Relaxed surfaces of Sc2GeSe (P63/mmc)

Miller indices refer to the conventional cell with roughly a = 3.9 Å, c = 12.9 Å. A slab's termination, or an adsorbate's site, needn't be the most stable one. Unless it was free, the lattice is the bulk crystal's, which may come from another functional.

A (10-10) slab (6 Ge, 12 Sc and 6 Se atoms), relaxed in r2SCAN:
24
Lattice="3.8621 0 0 0 13.0545 0 0 0 26.0488" pbc="T T F"
Se 1.931 3.264 7.624
Sc 0 1.614 8.699
Sc 0 4.913 8.699
Ge 1.931 6.546 9.564
Ge 1.931 13.036 9.564
Sc 0 7.925 10.805
Sc 0 11.657 10.805
Se 0 3.264 10.92
Se 1.931 9.791 11.724
Sc 1.931 1.475 11.9
Sc 1.931 5.052 11.9
Ge 0 0 13.024
Ge 0 6.527 13.024
Sc 1.931 8.003 14.149
Sc 1.931 11.579 14.149
Se 1.931 3.264 14.325
Se 0 9.791 15.129
Sc 0 1.398 15.244
Sc 0 5.129 15.244
Ge 1.931 0.019 16.484
Ge 1.931 6.508 16.484
Sc 0 8.142 17.35
Sc 0 11.44 17.35
Se 1.931 9.791 18.425

A (10-10) slab with O added as an adsorbate (12 Ge, 1 O, 24 Sc and 12 Se atoms), relaxed in r2SCAN with the first 26 atoms held:
49
Lattice="7.7241 0 0 0 13.0545 0 0 0 26.0488" pbc="T T F"
Se 1.931 3.264 6.374
Se 5.793 3.264 6.374
Sc 0 1.614 7.449
Sc 3.862 1.614 7.449
Sc 0 4.913 7.449
Sc 3.862 4.913 7.449
Ge 1.931 6.546 8.314
Ge 5.793 6.546 8.314
Ge 1.931 13.036 8.314
Ge 5.793 13.036 8.314
Sc 0 7.925 9.555
Sc 3.862 7.925 9.555
Sc 0 11.657 9.555
Sc 3.862 11.657 9.555
Se 0 3.264 9.67
Se 3.862 3.264 9.67
Se 1.931 9.791 10.474
Se 5.793 9.791 10.474
Sc 1.931 1.475 10.65
Sc 5.793 1.475 10.65
Sc 1.931 5.052 10.65
Sc 5.793 5.052 10.65
Ge 0 0 11.774
Ge 3.862 0 11.774
Ge 0 6.527 11.774
Ge 3.862 6.527 11.774
Se 2.026 3.263 12.866
Se 5.697 3.263 12.866
Sc 1.918 7.997 12.901
Sc 5.806 7.997 12.901
Sc 1.918 11.585 12.901
Sc 5.806 11.585 12.9
Se 0 9.791 13.898
Se 3.862 9.791 13.867
Sc 3.861 1.425 13.95
Sc 3.861 5.102 13.95
Sc 0 1.699 14.239
Sc 0 4.826 14.241
Ge 1.955 0.017 15.243
Ge 5.768 0.016 15.242
Ge 1.955 6.51 15.242
Ge 5.768 6.51 15.242
O 0 3.262 15.281
Sc -0.001 8.139 16.124
Sc 3.862 8.162 16.098
Sc -0.001 11.443 16.124
Sc 3.862 11.419 16.098
Se 1.925 9.791 17.189
Se 5.798 9.791 17.189

A (10-10) slab with O added as an adsorbate (12 Ge, 1 O, 24 Sc and 12 Se atoms), relaxed in r2SCAN with the first 26 atoms held:
49
Lattice="7.7241 0 0 0 13.0545 0 0 0 26.0488" pbc="T T F"
Se 1.931 3.264 6.374
Se 5.793 3.264 6.374
Sc 0 1.614 7.449
Sc 3.862 1.614 7.449
Sc 0 4.913 7.449
Sc 3.862 4.913 7.449
Ge 1.931 6.546 8.314
Ge 5.793 6.546 8.314
Ge 1.931 13.036 8.314
Ge 5.793 13.036 8.314
Sc 0 7.925 9.555
Sc 3.862 7.925 9.555
Sc 0 11.657 9.555
Sc 3.862 11.657 9.555
Se 0 3.264 9.67
Se 3.862 3.264 9.67
Se 1.931 9.791 10.474
Se 5.793 9.791 10.474
Sc 1.931 1.475 10.65
Sc 5.793 1.475 10.65
Sc 1.931 5.052 10.65
Sc 5.793 5.052 10.65
Ge 0 0 11.774
Ge 3.862 0 11.774
Ge 0 6.527 11.774
Ge 3.862 6.527 11.774
Se 1.931 3.373 12.811
Sc 1.931 11.51 12.832
Sc 1.931 7.965 12.91
Sc 5.793 7.981 12.892
Sc 5.793 11.557 12.895
Se 5.793 3.181 13.109
Sc 3.864 5.067 13.939
Sc 7.722 5.067 13.939
Se 3.868 9.753 13.88
Se 7.719 9.753 13.88
Sc 0.123 1.365 14.075
Sc 3.739 1.365 14.075
O 1.931 1.542 14.974
Ge 1.931 6.404 15.223
Ge 5.793 6.447 15.188
Ge 5.793 13.033 15.254
Ge 1.931 12.801 15.53
Sc 0.013 8.024 16.081
Sc 3.849 8.024 16.081
Sc 3.987 11.299 16.134
Sc 7.6 11.299 16.134
Se 1.931 9.696 17.115
Se 5.793 9.623 17.246

A (10-10) slab (12 Ge, 24 Sc and 12 Se atoms), relaxed in r2SCAN with the first 26 atoms held:
48
Lattice="7.7241 0 0 0 13.0545 0 0 0 26.0488" pbc="T T F"
Se 1.931 3.264 6.374
Se 5.793 3.264 6.374
Sc 0 1.614 7.449
Sc 3.862 1.614 7.449
Sc 0 4.913 7.449
Sc 3.862 4.913 7.449
Ge 1.931 6.546 8.314
Ge 5.793 6.546 8.314
Ge 1.931 13.036 8.314
Ge 5.793 13.036 8.314
Sc 0 7.925 9.555
Sc 3.862 7.925 9.555
Sc 0 11.657 9.555
Sc 3.862 11.657 9.555
Se 0 3.264 9.67
Se 3.862 3.264 9.67
Se 1.931 9.791 10.474
Se 5.793 9.791 10.474
Sc 1.931 1.475 10.65
Sc 5.793 1.475 10.65
Sc 1.931 5.052 10.65
Sc 5.793 5.052 10.65
Ge 0 0 11.774
Ge 3.862 0 11.774
Ge 0 6.527 11.774
Ge 3.862 6.527 11.774
Sc 1.931 8.005 12.895
Sc 5.793 8.005 12.895
Sc 1.931 11.577 12.895
Sc 5.793 11.577 12.895
Se 1.931 3.264 13.07
Se 5.792 3.264 13.07
Se 0 9.791 13.879
Se 3.862 9.791 13.879
Sc 0 1.398 13.992
Sc 3.861 1.398 13.992
Sc 0 5.13 13.992
Sc 3.861 5.13 13.992
Ge 1.93 0.017 15.231
Ge 5.793 0.016 15.23
Ge 1.93 6.511 15.23
Ge 5.793 6.511 15.231
Sc -0.001 8.142 16.097
Sc 3.862 8.142 16.097
Sc -0.001 11.44 16.097
Sc 3.862 11.44 16.097
Se 1.931 9.791 17.173
Se 5.793 9.791 17.173
